Relaxed structures from a DFT study of N on O's site in Al2O3 (C2/m)

They can include metastable forms and reference structures, such as a clean host or a free molecule. Learned potentials proposed many of the starting structures, and made any amorphous part.

A periodic cell (Al76NO113, charge +1), relaxed in HSE06:
190
Lattice="1.3653 11.6324 -5.4461 -10.4372 5.8162 -5.4461 3.1706 7.2702 10.8922" pbc="T T T"
Al -8.389 14.54 -9.277
Al -8.416 17.455 -9.277
O -8.019 11.635 -7.57
O -8 14.545 -7.57
O -7.994 17.461 -7.577
Al -5.202 13.104 -7.053
Al -5.203 16 -7.055
O -4.264 14.551 -6.767
O -4.266 11.654 -6.745
Al -8.368 10.193 -6.452
Al -8.326 13.095 -6.436
Al -2.427 14.549 -6.442
Al -8.315 16.002 -6.439
O -6.563 10.196 -5.804
O -0.583 11.638 -5.819
O -6.498 13.085 -5.809
O -6.492 15.999 -5.809
O -6.489 18.911 -5.817
O -8.541 8.728 -5.072
O -2.503 10.212 -5.061
O -8.498 11.636 -5.062
O -2.581 13.09 -5.076
O -8.48 14.542 -5.077
O -2.59 16.002 -5.083
O -4.656 8.724 -4.701
Al -6.659 5.807 -4.459
Al -6.779 8.727 -4.518
Al -6.664 11.646 -4.453
Al -6.646 20.356 -4.453
Al -0.71 10.189 -4.438
Al -0.76 13.09 -4.449
Al -6.655 14.547 -4.446
Al -6.648 17.45 -4.448
O -4.806 11.643 -4.152
O 1.109 10.176 -4.12
O 1.073 13.083 -4.122
O -4.814 14.552 -4.122
O -4.807 17.454 -4.122
Al -3.811 7.206 -3.898
Al -3.814 10.245 -3.896
Al -3.878 13.107 -3.836
Al -3.874 16.002 -3.825
O -6.958 4.367 -3.32
O -6.865 7.314 -3.343
O -1.039 8.722 -3.321
O -6.865 10.139 -3.34
O -1.055 11.635 -3.309
O -6.957 13.083 -3.313
O -1.071 14.543 -3.311
O -6.962 15.998 -3.313
O -6.961 18.906 -3.315
O -6.962 21.806 -3.314
O -3.534 7.311 -2.191
O -3.532 10.144 -2.189
O -3.483 4.374 -2.138
O -3.479 13.082 -2.129
O -3.464 15.989 -2.117
O -3.46 18.895 -2.126
Al -0.668 5.824 -1.61
Al -6.559 7.279 -1.61
Al -0.649 8.731 -1.613
Al -6.557 10.182 -1.608
Al -0.652 11.638 -1.605
Al -6.566 13.092 -1.605
Al -0.671 14.541 -1.602
Al -6.56 15.994 -1.607
Al -0.673 17.446 -1.611
Al -6.541 18.894 -1.613
Al -6.53 21.803 -1.616
O 0.249 4.363 -1.317
O -5.634 5.822 -1.33
O 0.275 7.272 -1.318
O -5.624 8.73 -1.336
O 0.285 10.185 -1.322
O -5.628 11.638 -1.325
O 0.276 13.094 -1.317
O -5.624 14.54 -1.315
O 0.266 15.994 -1.315
O -5.612 17.44 -1.318
O -5.605 20.346 -1.321
Al -3.803 5.823 -1.007
Al -3.795 8.728 -0.999
Al -3.793 11.632 -1.003
Al 2.116 13.092 -0.99
Al -3.787 14.538 -0.982
Al -3.778 17.443 -0.983
Al -3.769 20.351 -0.996
O -1.97 2.917 -0.364
O -1.979 5.839 -0.387
O -1.967 8.73 -0.393
O -7.857 10.177 -0.372
O -1.966 11.62 -0.384
O -7.861 13.081 -0.365
O -1.955 14.534 -0.342
O -1.95 17.44 -0.342
O -3.953 7.278 0.341
O -3.948 10.183 0.341
O 1.961 11.636 0.364
O -3.938 13.093 0.38
O 1.956 14.541 0.37
O -3.936 15.988 0.392
O -3.927 18.884 0.383
O -3.934 21.807 0.364
Al -2.139 4.368 0.996
Al -2.124 7.274 0.985
Al -2.114 10.181 0.982
Al -8.017 11.628 0.992
Al -2.11 13.09 1.009
Al -2.11 15.991 1.012
Al -2.102 18.894 1.01
O -0.305 4.378 1.322
O -0.29 7.279 1.317
O -6.168 8.724 1.316
O -0.277 10.177 1.313
O -6.176 11.626 1.316
O -0.272 13.079 1.323
O -6.183 14.534 1.324
O -6.173 17.445 1.324
O -0.268 18.898 1.327
O -6.15 20.355 1.322
O -0.277 15.989 1.353
Al 0.604 2.917 1.621
Al 0.637 5.825 1.614
Al -5.232 7.272 1.612
Al 0.658 8.725 1.608
Al -5.232 10.177 1.605
Al 0.665 11.626 1.606
Al -5.247 13.081 1.607
Al 0.66 14.534 1.614
Al -5.249 15.988 1.617
Al 0.662 17.443 1.615
Al -5.231 18.895 1.613
O -2.446 5.824 2.126
O -2.44 8.728 2.115
O -2.428 11.631 2.124
O -2.426 20.352 2.133
O -2.38 14.563 2.186
O -2.378 17.42 2.187
O 1.062 2.914 3.311
O 1.064 5.809 3.313
O 1.063 8.717 3.312
O -4.831 10.175 3.312
O 1.063 11.626 3.312
O -4.847 13.083 3.313
O 1.002 14.559 3.335
O -4.865 15.995 3.328
O 1.002 17.424 3.337
O 1.06 20.361 3.316
Al -2.03 8.714 3.824
Al -2.026 11.61 3.83
Al -2.061 14.493 3.901
Al -2.064 17.492 3.902
O -1.095 7.262 4.118
O -1.089 10.163 4.118
O -6.983 11.634 4.124
O -1.093 13.06 4.142
O -7.013 14.541 4.121
Al 0.746 7.266 4.449
Al 0.752 10.168 4.446
Al -5.148 11.625 4.449
Al 0.764 13.069 4.448
Al -5.194 14.525 4.435
Al 0.744 4.363 4.455
Al 0.823 15.991 4.503
Al 0.757 18.915 4.451
N -1.167 15.993 4.666
O -3.316 8.719 5.081
O 2.581 10.173 5.079
O -3.323 11.634 5.075
O 2.6 13.074 5.068
O -3.391 14.525 5.085
O 2.616 15.99 5.078
O 0.587 5.808 5.814
O 0.59 8.719 5.808
O 0.597 11.628 5.809
O -5.319 13.088 5.823
O 0.671 14.502 5.828
Al 2.416 8.719 6.439
Al -3.477 10.172 6.438
Al 2.427 11.625 6.437
Al 2.467 14.527 6.45
O -1.633 13.079 6.735
O -1.641 10.17 6.763
Al -0.703 11.616 7.046
Al -0.7 8.72 7.053
O 2.097 7.26 7.574
O 2.101 10.175 7.571
O 2.122 13.082 7.575
Al 2.507 7.264 9.276
Al 2.487 10.179 9.278

A periodic cell (Al76NO113, net moment 1 μB), relaxed in HSE06:
190
Lattice="1.3653 11.6324 -5.4461 -10.4372 5.8162 -5.4461 3.1706 7.2702 10.8922" pbc="T T T"
Al -8.406 14.54 -9.28
Al -8.412 17.45 -9.278
O -8.011 11.632 -7.572
O -8.01 14.542 -7.573
O -8.01 17.451 -7.572
Al -5.201 13.106 -7.059
Al -5.2 16.003 -7.057
O -4.267 11.658 -6.773
O -4.262 14.553 -6.768
Al -8.333 10.18 -6.436
Al -8.324 13.089 -6.438
Al -2.421 14.544 -6.441
Al -8.322 15.996 -6.438
O -6.515 10.196 -5.803
O -0.585 11.641 -5.807
O -6.495 13.093 -5.813
O -6.493 15.998 -5.812
O -6.492 18.905 -5.813
O -8.487 8.725 -5.076
O -2.555 10.195 -5.069
O -8.488 11.64 -5.074
O -2.578 13.091 -5.079
O -8.481 14.544 -5.077
O -2.579 15.997 -5.081
Al -6.654 5.816 -4.451
Al -6.659 8.725 -4.459
Al -0.748 13.088 -4.451
Al -6.651 14.542 -4.451
Al -6.649 17.449 -4.45
Al -6.648 20.356 -4.45
Al -0.741 10.185 -4.443
Al -6.655 11.635 -4.45
O -4.795 8.724 -4.196
O 1.095 10.178 -4.12
O -4.81 11.633 -4.131
O 1.092 13.089 -4.122
O -4.81 14.541 -4.126
O -4.808 17.448 -4.127
Al -3.867 7.266 -3.852
Al -3.868 10.183 -3.852
Al -3.875 13.087 -3.839
Al -3.873 15.994 -3.836
O -6.964 4.365 -3.318
O -6.956 7.276 -3.318
O -1.054 8.724 -3.315
O -6.955 10.174 -3.317
O -1.053 11.638 -3.311
O -6.963 13.087 -3.316
O -1.059 14.543 -3.315
O -6.961 15.994 -3.317
O -6.957 18.901 -3.318
O -6.955 21.81 -3.317
O -3.474 4.366 -2.131
O -3.483 7.276 -2.141
O -3.483 10.174 -2.141
O -3.475 13.085 -2.133
O -3.474 15.992 -2.13
O -3.472 18.9 -2.132
Al -0.66 5.816 -1.607
Al -6.564 7.274 -1.61
Al -0.658 8.725 -1.609
Al -6.564 10.18 -1.61
Al -0.657 11.634 -1.607
Al -6.564 13.087 -1.61
Al -0.662 14.54 -1.609
Al -6.562 15.994 -1.61
Al -0.663 17.445 -1.61
Al -6.563 18.9 -1.61
Al -6.554 21.809 -1.613
O 0.27 4.361 -1.316
O -5.629 5.821 -1.323
O 0.274 7.271 -1.318
O -5.626 8.726 -1.33
O 0.275 10.179 -1.318
O -5.629 11.633 -1.324
O 0.274 13.088 -1.316
O -5.628 14.539 -1.322
O 0.27 15.993 -1.307
O -5.626 17.446 -1.323
O -5.625 20.353 -1.323
Al -3.788 5.82 -1
Al -3.787 8.725 -1
Al -3.789 11.631 -1.001
Al 2.114 13.088 -0.99
Al -3.787 14.538 -0.996
Al -3.787 17.447 -0.996
Al -3.787 20.354 -0.997
O -1.957 2.913 -0.365
O -1.958 5.82 -0.368
O -1.957 8.725 -0.371
O -7.857 10.178 -0.366
O -1.957 11.63 -0.37
O -7.858 13.084 -0.366
O -1.956 14.54 -0.366
O -1.956 17.445 -0.366
O -3.945 7.27 0.361
O -3.945 10.176 0.359
O 1.957 11.634 0.369
O -3.946 13.081 0.361
O 1.955 14.543 0.371
O -3.946 15.992 0.366
O -3.945 18.904 0.362
O -3.945 21.81 0.364
Al -2.116 4.363 0.994
Al -2.116 7.269 0.992
Al -2.115 10.175 0.99
Al -8.013 11.632 0.995
Al -2.115 13.08 0.988
Al -2.122 15.993 0.999
Al -2.113 18.907 0.989
O -0.277 4.365 1.325
O -0.277 7.273 1.323
O -6.171 8.723 1.317
O -0.275 10.178 1.322
O -6.171 11.631 1.32
O -0.274 13.086 1.325
O -6.171 14.538 1.322
O -6.169 17.446 1.324
O -0.273 18.901 1.324
O -6.168 20.354 1.325
O -0.282 15.994 1.363
Al 0.658 2.911 1.616
Al 0.657 5.82 1.615
Al -5.238 7.269 1.608
Al 0.662 8.725 1.613
Al -5.237 10.177 1.608
Al 0.662 11.632 1.614
Al -5.236 13.084 1.61
Al 0.666 14.536 1.621
Al -5.237 15.992 1.614
Al 0.666 17.451 1.62
Al -5.234 18.9 1.611
O -2.427 5.816 2.129
O -2.43 8.722 2.126
O -2.432 11.625 2.125
O -2.442 14.527 2.119
O -2.442 17.459 2.119
O -2.43 20.362 2.126
O 1.059 2.91 3.321
O 1.059 5.815 3.32
O 1.063 8.721 3.318
O -4.841 10.176 3.315
O 1.065 11.627 3.319
O -4.839 13.085 3.318
O 1.097 14.528 3.318
O -4.843 15.993 3.323
O 1.097 17.46 3.317
O 1.064 20.362 3.318
Al -2.028 8.715 3.832
Al -2.03 11.611 3.832
Al -2.068 14.494 3.831
Al -2.068 17.494 3.831
O -1.092 7.265 4.125
O -1.09 10.165 4.124
O -6.992 11.634 4.124
O -1.096 13.06 4.119
O -6.997 14.54 4.125
N -1.081 15.994 4.151
Al 0.748 4.362 4.457
Al 0.748 7.269 4.455
Al 0.751 10.175 4.454
Al -5.154 11.63 4.452
Al 0.749 13.083 4.454
Al -5.164 14.537 4.455
Al 0.798 15.994 4.459
Al 0.748 18.905 4.453
O -3.321 8.721 5.077
O 2.582 10.173 5.081
O -3.324 11.626 5.078
O 2.588 13.076 5.085
O -3.344 14.522 5.088
O 2.597 15.993 5.086
O 0.59 5.813 5.816
O 0.592 8.721 5.814
O 0.593 11.627 5.814
O -5.316 13.081 5.815
O 0.616 14.523 5.823
Al 2.425 8.723 6.441
Al -3.48 10.181 6.438
Al 2.426 11.63 6.441
Al 2.432 14.533 6.449
O -1.639 10.178 6.767
O -1.639 13.086 6.762
Al -0.703 8.724 7.058
Al -0.704 11.632 7.054
O 2.114 7.27 7.574
O 2.113 10.177 7.575
O 2.118 13.081 7.581
Al 2.505 7.269 9.282
Al 2.506 10.178 9.282

A periodic cell (Al76NO113, charge -1), relaxed in HSE06:
190
Lattice="1.3653 11.6324 -5.4461 -10.4372 5.8162 -5.4461 3.1706 7.2702 10.8922" pbc="T T T"
Al -8.419 14.543 -9.282
Al -8.416 17.448 -9.284
O -8.048 11.664 -7.6
O -8.028 14.55 -7.578
O -8.021 17.45 -7.576
Al -5.194 13.078 -7.052
Al -5.191 15.994 -7.06
O -4.226 11.645 -6.792
O -4.252 14.541 -6.774
Al -8.255 10.178 -6.455
Al -8.329 13.084 -6.435
Al -2.414 14.539 -6.443
Al -8.328 15.994 -6.441
N -6.5 10.178 -5.79
O -0.595 11.629 -5.811
O -6.494 13.135 -5.828
O -6.49 16.006 -5.82
O -6.49 18.904 -5.821
O -8.521 8.66 -5.078
O -2.579 10.177 -5.083
O -8.52 11.697 -5.079
O -2.571 13.097 -5.081
O -8.487 14.563 -5.082
O -2.574 15.999 -5.082
Al -6.649 5.832 -4.458
Al -6.648 8.781 -4.495
Al -0.759 10.18 -4.452
Al -6.647 11.575 -4.496
Al -0.751 13.089 -4.452
Al -6.646 14.523 -4.463
Al -6.645 17.442 -4.463
Al -6.651 20.352 -4.456
O -4.792 8.709 -4.093
O 1.081 10.18 -4.126
O -4.791 11.648 -4.094
O 1.075 13.081 -4.112
O -4.799 14.545 -4.127
O -4.804 17.448 -4.128
Al -3.867 7.264 -3.829
Al -3.885 10.178 -3.842
Al -3.864 13.092 -3.83
Al -3.868 15.996 -3.837
O -6.955 4.365 -3.319
O -6.954 7.278 -3.33
O -1.069 8.726 -3.319
O -7.009 10.178 -3.265
O -1.073 11.634 -3.316
O -6.954 13.078 -3.333
O -1.066 14.545 -3.316
O -6.957 15.99 -3.326
O -6.958 18.895 -3.324
O -6.964 21.804 -3.318
O -3.468 4.362 -2.13
O -3.462 7.264 -2.122
O -3.471 10.18 -2.127
O -3.463 13.095 -2.12
O -3.472 15.996 -2.13
O -3.476 18.902 -2.131
Al -0.64 5.812 -1.605
Al -6.56 7.275 -1.629
Al -0.672 8.731 -1.612
Al -6.56 10.177 -1.595
Al -0.671 11.637 -1.612
Al -6.563 13.078 -1.631
Al -0.666 14.543 -1.609
Al -6.562 15.987 -1.62
Al -0.662 17.452 -1.611
Al -6.565 18.895 -1.617
Al -6.57 21.802 -1.611
O 0.292 4.361 -1.32
O -5.623 5.819 -1.324
O 0.26 7.286 -1.321
O -5.622 8.722 -1.305
O 0.262 10.185 -1.321
O -5.623 11.633 -1.306
O 0.264 13.088 -1.317
O -5.627 14.535 -1.329
O 0.268 15.996 -1.318
O -5.627 17.443 -1.33
O -5.631 20.349 -1.327
Al -3.78 5.815 -0.994
Al -3.786 8.726 -0.998
Al -3.787 11.634 -0.996
Al 2.11 13.086 -0.996
Al -3.787 14.543 -0.99
Al -3.785 17.448 -0.994
Al -3.789 20.354 -0.991
O -1.947 2.914 -0.367
O -1.948 5.816 -0.365
O -1.961 8.731 -0.362
O -7.862 10.176 -0.357
O -1.959 11.635 -0.361
O -7.859 13.081 -0.378
O -1.957 14.544 -0.362
O -1.957 17.451 -0.371
O -3.941 7.27 0.37
O -3.946 10.181 0.372
O 1.954 11.636 0.365
O -3.945 13.089 0.373
O 1.956 14.536 0.368
O -3.946 15.995 0.363
O -3.947 18.903 0.363
O -3.95 21.806 0.369
Al -2.106 4.364 0.992
Al -2.116 7.273 0.997
Al -2.118 10.182 0.997
Al -8.019 11.626 0.991
Al -2.116 13.092 1
Al -2.111 16 1.006
Al -2.111 18.9 1.006
O -0.275 4.364 1.332
O -0.288 7.28 1.334
O -6.175 8.723 1.324
O -0.278 10.181 1.325
O -6.179 11.627 1.322
O -0.273 13.086 1.324
O -6.18 14.53 1.299
O -0.265 15.991 1.317
O -6.175 17.447 1.3
O -0.264 18.905 1.314
O -6.184 20.364 1.301
Al 0.658 2.902 1.61
Al 0.659 5.824 1.609
Al -5.238 7.27 1.609
Al 0.661 8.726 1.607
Al -5.241 10.177 1.614
Al 0.662 11.632 1.609
Al -5.246 13.082 1.611
Al 0.665 14.538 1.614
Al -5.252 15.987 1.598
Al 0.661 17.448 1.614
Al -5.253 18.908 1.598
O -2.43 5.818 2.13
O -2.435 8.729 2.133
O -2.427 11.635 2.133
O -2.423 14.541 2.132
O -2.399 17.45 2.125
O -2.421 20.36 2.128
O 1.042 2.905 3.323
O 1.043 5.819 3.322
O 1.058 8.726 3.315
O -4.847 10.175 3.32
O 1.063 11.63 3.315
O -4.857 13.074 3.316
O 1.084 14.532 3.314
O -4.878 15.961 3.293
O 1.088 17.448 3.312
O 1.087 20.362 3.313
Al -2.03 8.729 3.838
Al -2.028 11.639 3.84
Al -2.026 14.553 3.843
Al -2.038 17.45 3.869
O -1.095 7.276 4.126
O -1.091 10.182 4.124
O -7.004 11.623 4.124
O -1.086 13.089 4.121
O -7.007 14.522 4.124
O -1.055 15.984 4.101
Al 0.745 4.362 4.448
Al 0.748 7.269 4.449
Al 0.75 10.178 4.449
Al 0.752 15.994 4.445
Al 0.752 18.903 4.446
Al -5.159 11.632 4.457
Al 0.751 13.087 4.451
Al -5.159 14.542 4.459
O -3.324 8.724 5.08
O 2.58 10.174 5.071
O -3.322 11.62 5.079
O 2.581 13.078 5.076
O -3.325 14.492 5.067
O 2.576 15.99 5.08
O 0.589 5.815 5.813
O 0.594 8.725 5.81
O 0.595 11.627 5.813
O -5.319 13.064 5.814
O 0.598 14.528 5.814
Al 2.423 8.72 6.434
Al -3.479 10.181 6.442
Al 2.424 11.63 6.44
Al 2.418 14.54 6.441
O -1.634 10.176 6.766
O -1.631 13.081 6.767
Al -0.697 8.724 7.059
Al -0.701 11.629 7.057
O 2.109 7.264 7.567
O 2.122 10.175 7.574
O 2.119 13.083 7.578
Al 2.498 7.261 9.277
Al 2.531 10.18 9.284

A periodic cell (Al76NO113, charge +1), relaxed in DD-r2SCAN (33.2% exact exchange):
190
Lattice="1.3586 11.5454 -5.41 -10.3475 5.7727 -5.41 3.1359 7.2159 10.82" pbc="T T T"
Al -8.308 14.43 -9.214
Al -8.335 17.323 -9.213
O -7.941 11.547 -7.518
O -7.922 14.435 -7.519
O -7.916 17.33 -7.526
Al -5.155 13.005 -7.004
Al -5.156 15.88 -7.007
O -4.224 11.566 -6.701
O -4.221 14.441 -6.722
Al -8.291 10.115 -6.406
Al -8.25 12.996 -6.391
Al -2.399 14.439 -6.398
Al -8.239 15.881 -6.394
O -6.502 10.12 -5.762
O -0.571 11.55 -5.776
O -6.437 12.987 -5.767
O -6.431 15.878 -5.766
O -6.429 18.768 -5.774
O -8.464 8.662 -5.039
O -2.479 10.134 -5.027
O -8.424 11.548 -5.029
O -2.556 12.991 -5.043
O -8.407 14.433 -5.043
O -2.564 15.881 -5.05
O -4.615 8.658 -4.666
Al -6.713 8.66 -4.487
Al -6.6 5.762 -4.427
Al -0.7 10.112 -4.407
Al -6.605 11.558 -4.422
Al -0.75 12.991 -4.418
Al -6.596 14.438 -4.415
Al -6.589 17.319 -4.417
Al -6.587 20.203 -4.421
O 1.104 10.099 -4.088
O -4.763 11.555 -4.122
O 1.069 12.984 -4.091
O -4.771 14.442 -4.091
O -4.764 17.323 -4.09
Al -3.775 7.154 -3.871
Al -3.779 10.164 -3.868
Al -3.839 13.007 -3.809
Al -3.835 15.881 -3.798
O -6.901 4.333 -3.295
O -6.808 7.258 -3.318
O -1.03 8.656 -3.296
O -6.807 10.062 -3.315
O -1.046 11.547 -3.285
O -6.9 12.984 -3.289
O -1.063 14.434 -3.287
O -6.906 15.878 -3.288
O -6.905 18.764 -3.291
O -6.906 21.642 -3.289
O -3.499 7.256 -2.175
O -3.497 10.067 -2.173
O -3.447 4.341 -2.123
O -3.443 12.983 -2.114
O -3.428 15.868 -2.102
O -3.424 18.752 -2.11
Al -0.678 2.885 -1.602
Al -0.662 5.779 -1.598
Al -6.506 7.223 -1.597
Al -0.643 8.664 -1.6
Al -6.504 10.105 -1.595
Al -0.646 11.55 -1.593
Al -6.513 12.993 -1.592
Al -0.665 14.431 -1.591
Al -6.506 15.873 -1.595
Al -0.667 17.314 -1.599
Al -6.488 18.751 -1.601
Al -6.476 21.639 -1.603
O 0.251 4.329 -1.308
O -5.585 5.777 -1.321
O 0.277 7.217 -1.31
O -5.576 8.663 -1.325
O 0.286 10.108 -1.314
O -5.579 11.55 -1.316
O 0.278 12.995 -1.309
O -5.575 14.431 -1.306
O 0.268 15.873 -1.307
O -5.563 17.308 -1.309
O -5.556 20.193 -1.312
Al -3.769 5.779 -0.998
Al -3.761 8.662 -0.99
Al -3.759 11.543 -0.994
Al 2.102 12.993 -0.982
Al -3.753 14.428 -0.974
Al -3.744 17.312 -0.975
Al -3.735 20.197 -0.986
O -1.95 2.894 -0.358
O -1.959 5.794 -0.38
O -1.948 8.663 -0.386
O -7.789 10.1 -0.365
O -1.947 11.533 -0.378
O -7.794 12.982 -0.358
O -1.936 14.424 -0.337
O -1.93 17.308 -0.337
O -3.921 7.222 0.339
O -3.916 10.105 0.339
O 1.945 11.548 0.362
O -3.905 12.994 0.376
O 1.94 14.432 0.367
O -3.904 15.867 0.388
O -3.894 18.742 0.38
O -3.902 21.643 0.361
Al -2.121 4.334 0.99
Al -2.107 7.219 0.979
Al -2.097 10.103 0.977
Al -7.952 11.54 0.987
Al -2.093 12.991 1.002
Al -2.093 15.87 1.005
Al -2.085 18.752 1.004
O -0.302 4.343 1.317
O -0.288 7.223 1.312
O -6.118 8.658 1.312
O -0.275 10.1 1.308
O -6.126 11.538 1.312
O -0.27 12.98 1.317
O -6.132 14.424 1.32
O -0.274 15.868 1.347
O -6.123 17.314 1.319
O -0.265 18.756 1.322
O -6.1 20.201 1.317
Al 0.604 2.894 1.611
Al 0.635 5.781 1.605
Al -5.185 7.216 1.604
Al 0.656 8.658 1.599
Al -5.186 10.1 1.596
Al 0.663 11.538 1.597
Al -5.201 12.982 1.598
Al 0.659 14.424 1.605
Al -5.202 15.867 1.608
Al 0.66 17.312 1.606
Al -5.185 18.752 1.604
O -2.429 5.779 2.113
O -2.424 8.662 2.104
O -2.412 11.543 2.112
O -2.41 20.199 2.121
O -2.365 14.452 2.171
O -2.363 17.289 2.172
O 1.058 2.891 3.29
O 1.06 5.765 3.292
O 1.058 8.65 3.292
O -4.788 10.098 3.291
O 1.058 11.539 3.291
O -4.804 12.984 3.293
O 0.998 14.449 3.315
O -4.821 15.874 3.307
O 0.997 17.293 3.317
O 1.055 20.207 3.295
Al -2.018 8.648 3.801
Al -2.014 11.521 3.806
Al -2.051 14.381 3.874
Al -2.054 17.363 3.875
O -1.086 7.206 4.09
O -1.081 10.086 4.091
O -6.926 11.546 4.096
O -1.085 12.961 4.114
O -6.956 14.431 4.093
Al 0.737 4.329 4.428
Al 0.739 7.211 4.422
Al 0.746 10.091 4.419
Al -5.107 11.537 4.421
Al 0.756 12.97 4.42
Al -5.152 14.416 4.409
Al 0.749 18.772 4.424
Al 0.817 15.87 4.476
N -1.163 15.873 4.634
O 2.558 10.096 5.049
O -3.297 11.545 5.045
O 2.577 12.975 5.039
O 2.594 15.87 5.048
O -3.289 8.652 5.051
O -3.364 14.414 5.055
O 0.578 5.764 5.775
O 0.581 8.653 5.769
O 0.588 11.541 5.77
O -5.28 12.989 5.784
O 0.661 14.393 5.79
Al 2.392 8.652 6.398
Al -3.453 10.094 6.397
Al 2.403 11.537 6.395
Al 2.442 14.417 6.409
O -1.632 10.093 6.722
O -1.624 12.98 6.693
Al -0.695 8.654 7.008
Al -0.698 11.528 7.001
O 2.07 7.205 7.527
O 2.075 10.098 7.523
O 2.095 12.983 7.527
Al 2.478 7.209 9.217

A periodic cell (Al76NO113, net moment 1 μB), relaxed in DD-r2SCAN (33.2% exact exchange):
190
Lattice="1.3586 11.5454 -5.41 -10.3475 5.7727 -5.41 3.1359 7.2159 10.82" pbc="T T T"
Al -8.328 14.431 -9.218
Al -8.333 17.319 -9.216
O -7.935 11.545 -7.522
O -7.934 14.433 -7.523
O -7.935 17.321 -7.522
Al -5.157 13.009 -7.012
Al -5.155 15.884 -7.01
O -4.227 11.571 -6.73
O -4.221 14.445 -6.725
Al -8.26 10.103 -6.392
Al -8.25 12.99 -6.394
Al -2.396 14.435 -6.397
Al -8.249 15.876 -6.395
O -6.457 10.12 -5.762
O -0.575 11.554 -5.766
O -6.437 12.995 -5.772
O -6.435 15.878 -5.771
O -6.434 18.764 -5.772
O -8.416 8.66 -5.044
O -2.533 10.117 -5.038
O -8.417 11.552 -5.043
O -2.555 12.993 -5.047
O -8.41 14.435 -5.046
O -2.556 15.877 -5.049
Al -6.598 5.773 -4.422
Al -6.602 8.659 -4.428
Al -0.733 10.108 -4.414
Al -6.598 11.547 -4.42
Al -0.74 12.99 -4.422
Al -6.594 14.433 -4.421
Al -6.593 17.318 -4.421
Al -6.592 20.204 -4.421
O -4.755 8.659 -4.16
O 1.088 10.102 -4.091
O -4.769 11.545 -4.101
O 1.085 12.991 -4.092
O -4.769 14.432 -4.097
O -4.767 17.317 -4.098
Al -3.831 7.212 -3.824
Al -3.832 10.105 -3.825
Al -3.839 12.988 -3.813
Al -3.836 15.874 -3.811
O -6.91 4.332 -3.295
O -6.903 7.221 -3.294
O -1.047 8.658 -3.292
O -6.902 10.098 -3.294
O -1.048 11.55 -3.289
O -6.908 12.989 -3.294
O -1.053 14.434 -3.293
O -6.907 15.875 -3.294
O -6.902 18.759 -3.295
O -6.9 21.647 -3.295
O -3.44 4.333 -2.117
O -3.448 7.221 -2.126
O -3.448 10.098 -2.126
O -3.441 12.987 -2.119
O -3.44 15.873 -2.116
O -3.438 18.759 -2.118
Al -0.657 5.773 -1.596
Al -6.513 7.22 -1.599
Al -0.655 8.66 -1.598
Al -6.513 10.103 -1.599
Al -0.654 11.546 -1.596
Al -6.513 12.989 -1.599
Al -0.659 14.431 -1.598
Al -6.511 15.874 -1.599
Al -0.66 17.314 -1.599
Al -6.512 18.759 -1.599
Al -6.502 21.646 -1.602
O 0.269 4.328 -1.309
O -5.581 5.778 -1.315
O 0.273 7.216 -1.311
O -5.579 8.661 -1.322
O 0.274 10.103 -1.311
O -5.582 11.545 -1.317
O 0.274 12.99 -1.309
O -5.58 14.43 -1.315
O 0.27 15.873 -1.301
O -5.579 17.316 -1.316
O -5.578 20.2 -1.316
Al -3.756 5.776 -0.992
Al -3.755 8.659 -0.993
Al -3.757 11.543 -0.994
Al 2.098 12.99 -0.983
Al -3.755 14.429 -0.989
Al -3.755 17.316 -0.989
Al -3.755 20.201 -0.989
O -1.94 2.89 -0.36
O -1.941 5.776 -0.363
O -1.94 8.659 -0.365
O -7.792 10.102 -0.361
O -1.94 11.543 -0.365
O -7.793 12.986 -0.361
O -1.939 14.431 -0.362
O -1.939 17.314 -0.362
O -3.915 7.216 0.357
O -3.915 10.1 0.355
O 1.938 11.547 0.365
O -3.916 12.983 0.356
O 1.937 14.434 0.367
O -3.916 15.873 0.36
O -3.915 18.762 0.357
O -3.916 21.646 0.36
Al -2.101 4.33 0.987
Al -2.101 7.215 0.985
Al -2.1 10.098 0.984
Al -7.95 11.545 0.989
Al -2.1 12.981 0.981
Al -2.107 15.874 0.99
Al -2.099 18.766 0.981
O -0.277 4.332 1.319
O -0.277 7.219 1.317
O -6.123 8.658 1.31
O -0.275 10.102 1.316
O -6.123 11.544 1.313
O -0.275 12.988 1.319
O -6.123 14.43 1.315
O -6.121 17.315 1.318
O -0.274 18.76 1.318
O -6.12 20.202 1.318
O -0.283 15.874 1.356
Al 0.653 2.889 1.605
Al 0.653 5.776 1.605
Al -5.194 7.214 1.598
Al 0.657 8.66 1.602
Al -5.193 10.101 1.597
Al 0.658 11.544 1.603
Al -5.192 12.986 1.599
Al 0.661 14.428 1.61
Al -5.193 15.872 1.604
Al 0.662 17.32 1.61
Al -5.19 18.758 1.601
O -2.414 5.772 2.116
O -2.417 8.656 2.113
O -2.419 11.537 2.112
O -2.431 14.418 2.103
O -2.431 17.329 2.104
O -2.418 20.21 2.112
O 1.051 2.888 3.299
O 1.052 5.771 3.298
O 1.055 8.655 3.296
O -4.8 10.1 3.293
O 1.057 11.54 3.297
O -4.798 12.988 3.296
O 1.09 14.419 3.295
O -4.801 15.874 3.301
O 1.09 17.329 3.295
O 1.057 20.209 3.296
Al -2.018 8.65 3.807
Al -2.02 11.524 3.807
Al -2.063 14.383 3.803
Al -2.063 17.366 3.804
O -1.086 7.21 4.097
O -1.084 10.088 4.095
O -6.938 11.547 4.095
O -1.091 12.962 4.09
O -6.943 14.431 4.096
N -1.078 15.874 4.115
Al 0.739 4.329 4.428
Al 0.739 7.214 4.426
Al 0.741 10.099 4.425
Al -5.115 11.543 4.423
Al 0.739 12.986 4.425
Al -5.125 14.428 4.427
Al 0.791 15.874 4.429
Al 0.738 18.763 4.424
O -3.298 8.656 5.046
O 2.557 10.097 5.05
O -3.3 11.539 5.046
O 2.563 12.978 5.054
O -3.321 14.414 5.058
O 2.573 15.874 5.055
O 0.578 5.769 5.776
O 0.58 8.656 5.774
O 0.581 11.54 5.773
O -5.28 12.983 5.775
O 0.603 14.415 5.782
Al 2.398 8.658 6.398
Al -3.459 10.104 6.395
Al 2.4 11.543 6.398
Al 2.405 14.424 6.406
O -1.633 10.102 6.724
O -1.633 12.988 6.719
Al -0.701 8.659 7.012
Al -0.701 11.545 7.008
O 2.086 7.216 7.524
O 2.084 10.1 7.525
O 2.089 12.983 7.531
Al 2.473 7.215 9.22
Al 2.474 10.101 9.22
